Relaxed surfaces of Th2C2Sb (C2/c)

Miller indices refer to the conventional cell with roughly a = 14.8 Å, b = 4.4 Å, c = 6.9 Å, beta = 99.9°. A slab's termination, or an adsorbate's site, needn't be the most stable one. Unless it was free, the lattice is the bulk crystal's, which may come from another functional.

A (31-1) slab (16 C, 8 Sb and 16 Th atoms), relaxed in r2SCAN:
40
Lattice="8.2479 0 0 3.5047 8.7118 0 0 0 26.2819" pbc="T T F"
Sb 7.816 6.608 8.168
Sb 3.747 6.627 8.383
Th 2.335 0.347 8.636
Th 6.463 0.355 8.622
Th 9.89 4.196 8.627
C 8.672 1.819 8.701
C 4.583 1.861 8.754
C 3.516 2.676 8.791
C 7.639 2.677 8.815
Th 5.793 4.197 8.995
C 9.981 4.402 10.934
Th 8.23 2.48 11.484
Th 3.954 2.656 11.511
Sb 6.061 0.098 11.632
C 6.365 3.921 11.59
C 5.31 4.84 11.64
Th 7.696 6.172 11.625
Sb 5.617 8.695 11.665
Th 3.456 6.299 11.784
C 9.955 4.424 12.312
C 7.651 6.385 13.97
Th 5.901 4.51 14.498
Sb 8.04 2 14.65
Sb 3.741 2.114 14.617
C 4.047 5.969 14.642
Th 9.91 4.637 14.656
C 2.992 6.888 14.692
Th 5.404 8.153 14.771
Th 9.375 8.33 14.798
C 7.624 6.407 15.348
Th 3.564 6.612 17.287
C 1.27 0.237 17.528
C 5.841 8.133 17.491
C 9.966 8.132 17.467
C 5.428 0.278 17.581
Th 3.518 1.751 17.646
Th 7.637 1.743 17.66
Th 7.715 6.613 17.655
Sb 5.611 4.182 17.899
Sb 9.79 4.201 18.114

A (101) slab (16 C, 8 Sb and 16 Th atoms), relaxed in r2SCAN:
40
Lattice="4.4447 0 0 0 17.378 0 0 0 24.919" pbc="T T F"
Sb 1.316 6.641 7.875
Sb 0.906 15.33 7.875
Th 3.154 0.413 7.998
Th 3.513 9.102 7.998
C 0.643 1.899 8.153
C 1.579 10.588 8.153
C 1.746 2.674 8.263
C 0.476 11.363 8.263
Th 3.567 4.253 8.506
Th 3.1 12.942 8.506
Th 1.261 2.403 10.835
Th 0.961 11.092 10.835
C 3.909 3.92 11.032
Sb 3.211 8.677 10.974
C 2.758 12.609 11.032
Sb 3.456 17.366 10.974
C 2.812 4.754 11.055
C 3.855 13.443 11.055
Th 1.029 6.286 11.262
Th 1.194 14.975 11.262
Th 3.251 4.374 13.657
Th 3.416 13.063 13.657
Sb 0.988 1.982 13.945
C 0.59 5.906 13.864
C 1.687 6.74 13.887
Sb 1.234 10.671 13.945
C 1.633 14.595 13.864
C 0.535 15.429 13.887
Th 3.483 8.257 14.084
Th 3.184 16.946 14.084
Th 1.344 6.407 16.413
Th 0.878 15.096 16.413
C 3.969 7.986 16.656
C 2.699 16.675 16.656
C 3.801 0.071 16.766
C 2.866 8.76 16.766
Th 1.291 1.558 16.921
Th 0.932 10.247 16.921
Sb 3.538 4.019 17.044
Sb 3.129 12.708 17.044
